Relaxed structures: P2/c NiWO4(010) on P2/c MgWO4(010)

1 cell of NiWO4(010) on 2 of MgWO4(010), with [001] along [001]; the film is strained by +2.4% and +0.2% in the plane and −0.4% along its normal. The learned potential PET-MAD placed the film on the substrate, for up to three pairs of terminations. DFT then relaxed up to 6 Å on each side of the interface, with the rest of the substrate held and the rest of the film rigid, and the same atoms of each slab alone.

The interface (16 Mg, 16 Ni, 128 O and 32 W atoms), relaxed in r2SCAN+rVV10:
192
Lattice="0.0375 4.9075 0 -9.316 0 0 0 0 57.6" pbc="T T F"
O -5.849 2.796 6.83
O -1.191 2.796 6.83
O -8.081 4.578 6.826
O -3.423 4.578 6.826
Mg -4.655 1.234 7.375
Mg 0.003 1.234 7.375
W -6.967 3.686 7.889
W -2.309 3.686 7.889
O -5.963 0.274 8.409
O -1.305 0.274 8.409
O -8.004 2.193 8.41
O -3.346 2.193 8.41
O -5.944 2.739 9.592
O -1.286 2.739 9.592
O -7.979 4.63 9.589
O -3.321 4.63 9.589
W -6.977 1.23 10.06
W -2.319 1.23 10.06
Mg -4.63 3.682 10.852
Mg 0.028 3.682 10.852
O -5.79 0.475 11.162
O -1.132 0.475 11.162
O -8.17 1.978 11.161
O -3.512 1.978 11.161
O -5.762 2.936 12.521
O -1.104 2.936 12.521
O -8.155 4.426 12.521
O -3.497 4.426 12.521
Mg -4.649 1.227 12.798
Mg 0.009 1.227 12.798
W -6.959 3.681 13.63
W -2.301 3.681 13.63
O -5.971 0.318 14.057
O -1.313 0.318 14.057
O -7.984 2.136 14.057
O -3.326 2.136 14.057
O -5.952 2.771 15.268
O -1.294 2.771 15.268
O -7.966 4.59 15.268
O -3.308 4.59 15.268
W -6.978 1.227 15.695
W -2.32 1.227 15.695
Mg -4.63 3.681 16.527
Mg 0.028 3.681 16.527
O -5.781 0.482 16.805
O -1.123 0.482 16.805
O -8.174 1.972 16.805
O -3.516 1.972 16.805
O -5.762 2.936 18.172
O -1.104 2.936 18.172
O -8.155 4.426 18.172
O -3.497 4.426 18.172
Mg -4.649 1.227 18.449
Mg 0.009 1.227 18.449
W -6.959 3.681 19.281
W -2.301 3.681 19.281
O -5.971 0.318 19.709
O -1.313 0.318 19.709
O -7.984 2.136 19.709
O -3.326 2.136 19.709
O -5.952 2.771 20.919
O -1.294 2.771 20.919
O -7.966 4.59 20.919
O -3.308 4.59 20.919
W -6.978 1.227 21.347
W -2.32 1.227 21.347
Mg -4.63 3.681 22.178
Mg 0.028 3.681 22.178
O -5.781 0.482 22.456
O -1.123 0.482 22.456
O -8.174 1.972 22.456
O -3.516 1.972 22.456
O -5.768 2.938 23.839
O -1.11 2.939 23.839
O -8.151 4.424 23.839
O -3.493 4.424 23.839
Mg -4.649 1.227 24.116
Mg 0.009 1.227 24.116
W -6.959 3.682 24.949
W -2.301 3.682 24.949
O -5.973 0.315 25.379
O -1.315 0.316 25.379
O -7.986 2.141 25.379
O -3.328 2.142 25.379
O -5.956 2.77 26.593
O -1.298 2.771 26.594
O -7.968 4.596 26.593
O -3.31 4.596 26.593
W -6.983 1.229 27.021
W -2.324 1.23 27.021
Mg -4.634 3.684 27.869
Mg 0.024 3.684 27.871
O -5.789 0.486 28.133
O -1.13 0.487 28.134
O -8.176 1.973 28.134
O -3.518 1.973 28.134
O -5.763 2.926 29.502
O -1.105 2.926 29.503
O -8.165 4.442 29.503
O -3.508 4.441 29.502
Ni -4.654 1.23 29.715
Ni 0.004 1.23 29.716
W -6.963 3.684 30.606
W -2.306 3.684 30.606
O -5.973 0.336 31.009
O -1.316 0.336 31.009
O -7.994 2.125 31.009
O -3.337 2.125 31.009
O -5.963 2.792 32.235
O -1.306 2.792 32.235
O -7.969 4.577 32.235
O -3.311 4.577 32.235
W -6.986 1.231 32.637
W -2.328 1.231 32.637
Ni -4.638 3.685 33.517
Ni 0.02 3.685 33.517
O -5.772 0.494 33.748
O -1.115 0.494 33.748
O -8.198 1.968 33.749
O -3.54 1.968 33.749
O -5.803 3.009 35.045
O -1.145 3.009 35.045
O -8.131 4.358 35.044
O -3.473 4.358 35.044
Ni -4.657 1.234 35.306
Ni 0.001 1.234 35.306
W -6.967 3.686 36.221
W -2.309 3.686 36.221
O -5.961 0.345 36.605
O -1.303 0.345 36.605
O -8.012 2.121 36.609
O -3.354 2.121 36.609
O -5.943 2.8 37.821
O -1.285 2.8 37.821
O -7.992 4.574 37.819
O -3.334 4.574 37.819
W -6.985 1.232 38.205
W -2.327 1.232 38.205
Ni -4.639 3.687 39.121
Ni 0.019 3.687 39.121
O -5.822 0.557 39.382
O -1.165 0.557 39.382
O -8.15 1.903 39.383
O -3.492 1.903 39.383
O -5.803 3.009 40.659
O -1.145 3.009 40.659
O -8.131 4.358 40.658
O -3.473 4.358 40.658
Ni -4.657 1.234 40.92
Ni 0.001 1.234 40.92
W -6.967 3.686 41.835
W -2.309 3.686 41.835
O -5.961 0.345 42.219
O -1.303 0.345 42.219
O -8.012 2.121 42.223
O -3.354 2.121 42.223
O -5.943 2.8 43.435
O -1.285 2.8 43.435
O -7.992 4.574 43.433
O -3.334 4.574 43.433
W -6.985 1.232 43.819
W -2.327 1.232 43.819
Ni -4.639 3.687 44.734
Ni 0.019 3.687 44.734
O -5.822 0.557 44.996
O -1.165 0.557 44.996
O -8.15 1.903 44.997
O -3.492 1.903 44.997
O -5.771 2.949 46.347
O -1.113 2.949 46.348
O -8.166 4.42 46.348
O -3.507 4.42 46.347
Ni -4.657 1.232 46.654
Ni 0.001 1.232 46.655
W -6.967 3.686 47.451
W -2.31 3.686 47.451
O -5.973 0.291 47.916
O -1.315 0.292 47.917
O -8.001 2.175 47.92
O -3.342 2.175 47.918
O -5.946 2.728 49.098
O -1.287 2.728 49.099
O -7.988 4.645 49.098
O -3.328 4.645 49.097
W -6.985 1.232 49.618
W -2.325 1.231 49.618
Ni -4.636 3.685 50.132
Ni 0.022 3.685 50.133
O -5.866 0.342 50.676
O -1.208 0.341 50.678
O -8.102 2.121 50.679
O -3.443 2.12 50.678

The strained slab of P2/c NiWO4(010) alone (16 Ni, 64 O and 16 W atoms), relaxed in r2SCAN+rVV10:
96
Lattice="0.0375 4.9075 0 -9.316 0 0 0 0 34.56" pbc="T T F"
O -5.83 2.797 6.737
O -1.171 2.797 6.736
O -8.105 4.572 6.736
O -3.446 4.573 6.736
Ni -4.657 1.231 7.145
Ni 0.001 1.231 7.145
W -6.968 3.685 7.785
W -2.309 3.685 7.785
O -5.951 0.314 8.252
O -1.292 0.314 8.252
O -8.022 2.148 8.253
O -3.363 2.148 8.252
O -5.973 2.782 9.465
O -1.315 2.783 9.465
O -7.962 4.587 9.465
O -3.303 4.587 9.465
W -6.986 1.23 9.889
W -2.327 1.231 9.889
Ni -4.638 3.684 10.756
Ni 0.02 3.684 10.756
O -5.773 0.492 10.998
O -1.114 0.492 10.997
O -8.2 1.968 10.997
O -3.54 1.969 10.998
O -5.803 3.007 12.305
O -1.145 3.007 12.305
O -8.131 4.356 12.304
O -3.473 4.356 12.304
Ni -4.657 1.232 12.566
Ni 0.001 1.232 12.566
W -6.967 3.684 13.481
W -2.309 3.684 13.481
O -5.961 0.344 13.865
O -1.303 0.344 13.865
O -8.012 2.12 13.869
O -3.354 2.12 13.869
O -5.943 2.798 15.081
O -1.285 2.798 15.081
O -7.992 4.573 15.079
O -3.334 4.573 15.079
W -6.985 1.23 15.465
W -2.327 1.23 15.465
Ni -4.639 3.685 16.381
Ni 0.019 3.685 16.381
O -5.822 0.555 16.642
O -1.165 0.555 16.642
O -8.15 1.901 16.643
O -3.492 1.901 16.643
O -5.803 3.007 17.919
O -1.145 3.007 17.919
O -8.131 4.356 17.918
O -3.473 4.356 17.918
Ni -4.657 1.232 18.18
Ni 0.001 1.232 18.18
W -6.967 3.684 19.095
W -2.309 3.684 19.095
O -5.961 0.344 19.479
O -1.303 0.344 19.479
O -8.012 2.12 19.483
O -3.354 2.12 19.483
O -5.943 2.798 20.695
O -1.285 2.798 20.695
O -7.992 4.573 20.693
O -3.334 4.573 20.693
W -6.985 1.23 21.079
W -2.327 1.23 21.079
Ni -4.639 3.685 21.995
Ni 0.019 3.685 21.995
O -5.822 0.555 22.256
O -1.165 0.555 22.256
O -8.15 1.901 22.257
O -3.492 1.901 22.257
O -5.771 2.947 23.608
O -1.113 2.947 23.608
O -8.166 4.418 23.609
O -3.507 4.419 23.607
Ni -4.657 1.231 23.914
Ni 0.001 1.231 23.915
W -6.967 3.684 24.711
W -2.31 3.684 24.711
O -5.972 0.289 25.176
O -1.315 0.29 25.177
O -8.001 2.174 25.18
O -3.342 2.174 25.178
O -5.946 2.727 26.359
O -1.287 2.727 26.36
O -7.988 4.644 26.358
O -3.328 4.644 26.358
W -6.985 1.23 26.878
W -2.325 1.23 26.878
Ni -4.636 3.683 27.393
Ni 0.022 3.684 27.393
O -5.866 0.34 27.937
O -1.208 0.34 27.939
O -8.102 2.12 27.939
O -3.443 2.119 27.938
